Relaxed surfaces of Te5Sb (C2)

Miller indices refer to the conventional cell with roughly a = 14.6 Å, b = 4.4 Å, c = 13.7 Å, beta = 104.1°. A slab's termination, or an adsorbate's site, needn't be the most stable one. Unless it was free, the lattice is the bulk crystal's, which may come from another functional.

A (100) slab (4 Sb and 20 Te atoms), relaxed in r2SCAN+D4:
24
Lattice="4.3949 0 0 0 13.4632 0 0 0 27.969" pbc="T T F"
Te 0.655 9.292 7.911
Te 2.951 2.246 8.02
Te 0.699 5.622 8.665
Te 2.826 13.06 8.914
Te 2.964 9.742 9.793
Sb 0.661 3.119 9.988
Sb 2.847 6.5 10.675
Te 0.984 13.316 11.093
Te 2.953 3.988 12.003
Te 0.64 9.981 12.061
Te 0.692 7.284 12.682
Te 2.846 0.419 13.236
Te 2.846 11.55 14.733
Te 0.692 4.684 15.287
Te 0.64 1.988 15.908
Te 2.953 7.981 15.966
Te 0.984 12.115 16.876
Sb 2.847 5.468 17.294
Sb 0.661 8.85 17.981
Te 2.964 2.227 18.176
Te 2.826 12.372 19.055
Te 0.699 6.347 19.304
Te 2.951 9.723 19.949
Te 0.655 2.676 20.058

A (100) slab (6 Sb and 30 Te atoms), relaxed in r2SCAN+D4:
36
Lattice="4.3949 0 0 0 13.4632 0 0 0 35.158" pbc="T T F"
Te 2.993 1.366 7.93
Te 0.65 8.453 7.957
Te 0.712 4.81 8.544
Te 2.76 12.252 9.012
Te 2.981 8.954 9.833
Sb 0.664 2.302 9.863
Sb 2.833 5.689 10.554
Te 0.947 12.603 11.172
Te 3.009 3.174 11.859
Te 0.638 9.171 12.106
Te 0.7 6.443 12.595
Te 2.739 13.228 13.349
Te 2.815 10.83 14.726
Te 0.816 3.852 15.119
Te 3.015 7.266 15.943
Te 0.626 1.24 16.049
Te 1.003 11.242 16.897
Sb 2.874 4.704 17.154
Sb 0.676 8.011 18.004
Te 3.201 1.473 18.261
Te 2.823 11.476 19.109
Te 0.818 5.449 19.215
Te 3.014 8.864 20.039
Te 0.618 1.886 20.432
Te 0.542 12.951 21.809
Te 2.898 6.273 22.563
Te 2.835 3.545 23.052
Te 0.811 9.541 23.299
Te 3.145 0.113 23.986
Sb 0.635 7.027 24.604
Te 0.784 3.762 25.325
Sb 2.862 10.414 25.295
Te 0.563 0.464 26.146
Te 2.909 7.905 26.614
Te 2.848 4.263 27.201
Te 0.796 11.35 27.228

A (100) slab (6 Sb and 30 Te atoms), relaxed in r2SCAN+D4:
36
Lattice="4.3949 0 0 0 13.4632 0 0 0 35.158" pbc="T T F"
Te 2.978 1.454 7.922
Te 0.638 8.628 7.932
Te 0.715 4.902 8.571
Te 2.774 12.345 8.987
Te 2.978 9.016 9.831
Sb 0.66 2.386 9.871
Sb 2.834 5.753 10.589
Te 0.953 12.663 11.154
Te 2.99 3.218 11.878
Te 0.618 9.199 12.111
Te 0.704 6.481 12.632
Te 2.755 13.236 13.34
Te 2.83 10.828 14.709
Te 0.812 3.851 15.136
Te 3.011 7.266 15.941
Te 0.631 1.234 16.057
Te 1.014 11.242 16.884
Sb 2.883 4.703 17.165
Sb 0.686 8.013 17.993
Te 3.212 1.474 18.274
Te 2.829 11.481 19.101
Te 0.813 5.45 19.217
Te 3.009 8.865 20.022
Te 0.632 1.888 20.449
Te 0.558 12.943 21.818
Te 2.901 6.235 22.526
Te 2.816 3.517 23.047
Te 0.792 9.498 23.28
Te 3.15 0.053 24.004
Sb 0.636 6.963 24.569
Te 0.78 3.7 25.327
Sb 2.857 10.329 25.287
Te 0.576 0.371 26.171
Te 2.913 7.813 26.587
Te 2.836 4.088 27.226
Te 0.781 11.262 27.236
